Relaxed point defects in La2NiO4 (Cmce)

Each is one defect in a periodic cell, named by the atoms that it adds and removes. Nearby atoms may have rearranged, and its site needn't be the most stable one. Unless it was free, the lattice is the bulk crystal's, which may come from another functional.

One interstitial F atom (FLa32Ni16O64), relaxed in r2SCAN with the lattice free:
113
Lattice="-0.0004 0 11.0182 11.0135 0 5.5087 -11.0134 12.5005 -11.0178" pbc="T T T"
O -9.647 12.359 -9.636
Ni -8.253 12.491 -8.267
O -8.114 10.289 -8.092
O -5.657 10.289 -5.677
La -8.242 10.775 -5.57
La -5.438 7.957 -5.482
La -2.698 10.797 -5.53
Ni -5.519 12.491 -5.502
O -4.142 6.088 -4.139
O -9.638 12.279 -4.126
O -6.899 12.44 -4.133
O -4.124 12.359 -4.133
O -5.349 8.466 -2.98
O 0.16 8.451 -2.88
La -2.767 4.505 -2.773
Ni -5.514 6.298 -2.761
La -2.78 7.943 -2.809
Ni -8.262 12.399 -2.751
O -2.53 10.288 -2.673
La -5.551 10.775 -2.734
La -0.06 10.797 -2.731
O -8.089 10.247 -2.604
O 1.379 6.215 -1.39
O -4.146 6.407 -1.383
O -1.381 6.365 -1.368
O -9.638 12.333 -1.389
O -4.134 12.333 -1.361
O -3.016 4.041 -0.438
O 0.439 2.186 -0.249
O 2.957 4.059 -0.184
O -0.154 10.279 -0.206
La -0.001 4.507 -0.114
O -5.682 10.247 -0.147
Ni 0.008 0.051 -0.017
Ni -2.775 6.175 -0.012
Ni 2.748 6.248 -0.005
La -0.002 7.937 0.044
La -8.221 10.775 -0.017
La -2.678 10.78 -0.042
Ni -5.51 12.399 0.001
La -5.464 7.941 0.081
O 2.544 8.445 0.146
O -2.805 8.443 0.227
F -1.379 3.111 1.379
O -4.123 6.042 1.398
O 1.364 6.042 1.359
O -1.379 6.055 1.379
O 4.119 6.258 1.377
O -4.134 12.279 1.376
O -6.873 12.44 1.383
O -1.379 12.438 1.379
O 0.047 8.443 2.531
O 2.674 2.187 2.554
O -5.302 8.445 2.611
La 5.514 1.694 2.678
La -2.757 7.937 2.714
La 2.706 7.941 2.677
La 0.117 1.721 2.763
La 2.753 4.529 2.846
Ni 0.017 6.175 2.769
La -5.53 10.775 2.819
La -0.08 10.78 2.8
O 5.373 4.045 2.901
La -2.758 4.507 2.872
O -2.604 10.279 2.964
O 0.258 4.041 3.196
O 1.395 0.01 4.143
O 6.86 0.01 4.123
O 4.128 0.162 4.133
O -4.137 6.215 4.148
O -1.377 6.365 4.126
O 1.388 6.407 4.141
O 4.128 6.445 4.133
O -2.566 4.043 5.422
O 2.882 4.045 5.365
La 5.502 4.529 5.421
O -0.228 10.288 5.431
Ni 0.006 0.003 5.517
La 8.138 1.721 5.504
La 0.008 4.505 5.531
Ni -2.749 6.234 5.513
Ni 2.756 6.298 5.518
La 2.741 1.694 5.589
La 0.021 7.944 5.567
O -2.918 8.451 5.638
O 0.192 2.162 5.704
O 5.581 2.187 5.713
O 2.591 8.467 5.738
O 9.634 0.165 6.888
O 1.384 6.088 6.897
O -1.379 6.317 6.888
O 4.136 6.258 6.889
O 2.621 2.185 8.112
La 2.68 7.957 8.24
Ni 8.247 0.051 8.283
La 0.077 1.698 8.256
La 5.501 1.704 8.268
La 2.832 4.544 8.289
Ni -0.01 6.234 8.263
Ni 5.507 6.248 8.272
O -0.192 4.043 8.354
O 7.816 2.186 8.515
O 5.298 4.059 8.45
O 4.127 0.114 9.642
O 9.656 0.186 9.635
O 4.127 6.454 9.642
La 2.754 1.704 11.016
La 8.178 1.698 11.029
La 5.423 4.544 10.996
O 5.633 2.185 11.172
O 8.063 2.162 13.581
Ni 8.249 0.003 13.768
O 9.612 0.186 15.159
